Relaxed crystal structures

Cs2Ge2O5 (I213), relaxed in r2SCAN+U:
{"group": "I2_13", "cell": {"a": 9.049}, "sites": [["Ge", "8a", 0.168, 0.168, 0.168], ["Cs", "8a", 0.4503, 0.4503, 0.4503], ["O", "8a", 0.2753, 0.2753, 0.2753], ["O", "12b", 0.1028, 0, 0.25]]}

HgCoO2 (Fdd2), relaxed in r2SCAN+U:
{"group": "Fdd2", "cell": {"a": 6.888, "b": 8.764, "c": 8.818}, "sites": [["Co", "8a", 0, 0, 0], ["Hg", "8a", 0, 0, 0.6068], ["O", "16b", 0.221, 0.0646, 0.1243]]}

KCoO2 (I-42d), relaxed in PBEsol:
{"group": "I-42d", "cell": {"a": 5.707, "c": 6.948}, "sites": [["Co", "4a", 0, 0, 0], ["K", "4b", 0, 0, 0.5], ["O", "8d", 0.1236, 0.25, 0.125]]}
